Relaxed structures from a DFT study of these cases:
- the step along [3-31] on the (110) surface of WSi2; C11b structure, unreconstructed, one layer high, from the vicinal (4 3 -3) surface with terraces 7.9 Å wide
- the (4 3 -3) surface of WSi2; C11b structure, unreconstructed, vicinal to (110)

They can include metastable forms, forms that only their symmetry keeps from distorting, and reference structures, such as a clean host or a free molecule. Many lattices were held, and may come from another functional.

A slab (56 Si and 28 W atoms), relaxed in PBEsol:
84
Lattice="7.8418 0 0 -1.9338 8.2258 0 0 0 28.8" pbc="T T F"
Si 0.533 3.696 5.978
Si 3.355 3.626 6.12
W 5.865 3.595 6.136
Si -0.624 5.733 6.615
Si 4.583 5.78 6.648
W 2 5.703 6.751
Si 0.679 7.942 7.235
Si 3.308 7.88 7.203
W 5.917 7.875 7.376
Si 1.322 1.839 7.707
Si 6.542 1.829 7.702
W 3.913 1.879 7.891
W 0.031 4.043 8.521
Si 2.62 4.033 8.504
Si 5.262 4.045 8.493
Si -1.279 6.205 9.111
Si 1.328 6.206 9.109
W 3.944 6.204 9.154
Si 4.573 0.16 9.712
Si 7.192 0.157 9.713
W 1.966 0.146 9.754
Si 0.658 2.324 10.305
Si 3.272 2.316 10.327
W 5.888 2.323 10.35
Si -0.634 4.492 10.978
W 1.977 4.501 11.004
Si 4.588 4.498 10.985
Si 0.671 6.681 11.596
Si 3.29 6.675 11.603
W 5.899 6.675 11.61
Si 1.308 0.618 12.216
W 3.923 0.622 12.231
Si 6.533 0.625 12.218
W 0.008 2.793 12.839
Si 2.622 2.797 12.839
Si 5.241 2.785 12.828
Si 1.323 4.963 13.468
W 3.939 4.967 13.471
Si 6.549 4.971 13.471
W 0.021 7.139 14.09
Si 2.633 7.144 14.094
Si 5.254 7.137 14.087
Si 0.654 1.089 14.713
Si 3.275 1.081 14.706
W 5.887 1.087 14.71
Si -0.641 3.254 15.329
W 1.969 3.259 15.329
Si 4.585 3.263 15.332
Si 0.667 5.441 15.972
Si 3.286 5.429 15.961
W 5.9 5.433 15.961
Si -0.625 7.6 16.582
W 1.985 7.604 16.569
Si 4.6 7.608 16.584
Si 5.237 1.544 17.204
W 0.009 1.55 17.19
Si 2.618 1.551 17.197
Si 1.32 3.728 17.815
W 3.931 3.725 17.796
Si 6.542 3.734 17.822
W 0.02 5.903 18.45
Si 2.636 5.91 18.473
Si 5.25 5.902 18.495
W 3.942 8.08 19.046
Si -1.284 8.068 19.087
Si 1.335 8.065 19.088
W 1.964 2.022 19.646
Si 4.58 2.02 19.691
Si 7.187 2.021 19.689
Si 0.646 4.18 20.307
Si 3.288 4.192 20.296
W 5.877 4.183 20.279
W 1.995 6.347 20.909
Si -0.634 6.397 21.098
Si 4.586 6.386 21.093
W -0.009 0.351 21.424
Si 2.6 0.345 21.597
Si 5.229 0.284 21.565
W 3.908 2.523 22.049
Si 1.325 2.446 22.152
Si 6.532 2.493 22.185
W 0.043 4.63 22.664
Si 2.553 4.6 22.68
Si 5.375 4.53 22.822

A slab (40 Si and 20 W atoms), relaxed in PBEsol:
60
Lattice="7.8418 0 0 -1.9338 8.2258 0 0 0 23.8" pbc="T T F"
Si 2.498 4.156 5.969
W -0.015 4.056 6.124
Si 5.315 4.087 6.113
Si -1.294 6.24 6.637
Si 1.34 6.192 6.605
W 3.965 6.163 6.738
Si 7.207 0.116 7.191
Si 4.578 0.174 7.224
W 1.976 0.109 7.363
Si 0.668 2.292 7.693
Si 3.289 2.301 7.692
W 5.879 2.342 7.879
Si -0.616 4.51 8.484
W 1.996 4.505 8.51
Si 4.585 4.496 8.499
Si 0.686 6.666 9.104
Si 3.293 6.667 9.101
W 5.908 6.665 9.142
Si 1.316 0.62 9.703
W 3.933 0.609 9.739
Si 6.54 0.622 9.704
W 0.009 2.785 10.335
Si 2.624 2.788 10.293
Si 5.236 2.782 10.319
Si 1.326 4.958 10.972
W 3.941 4.968 10.998
Si 6.551 4.966 10.987
W 0.021 7.14 11.592
Si 2.637 7.142 11.59
Si 5.251 7.142 11.596
Si 0.657 1.084 12.204
Si 3.271 1.084 12.21
W 5.887 1.086 12.208
Si -0.643 3.26 12.813
W 1.967 3.258 12.802
Si 4.582 3.268 12.828
Si 0.672 5.443 13.481
Si 3.284 5.437 13.507
W 5.899 5.441 13.465
Si -0.632 7.604 14.096
W 1.975 7.617 14.061
Si 4.592 7.606 14.097
W 0 1.561 14.658
Si 2.615 1.559 14.699
Si 5.222 1.56 14.696
Si 1.323 3.73 15.301
W 3.912 3.72 15.29
Si 6.524 3.716 15.316
W 0.029 5.884 15.921
Si 2.619 5.925 16.108
Si 5.24 5.934 16.107
W 3.932 8.117 16.437
Si -1.299 8.11 16.609
Si 1.33 8.052 16.576
W 1.943 2.063 17.062
Si 4.568 2.034 17.195
Si 7.202 1.986 17.163
Si 0.593 4.139 17.687
W 5.923 4.17 17.676
Si 3.41 4.07 17.831
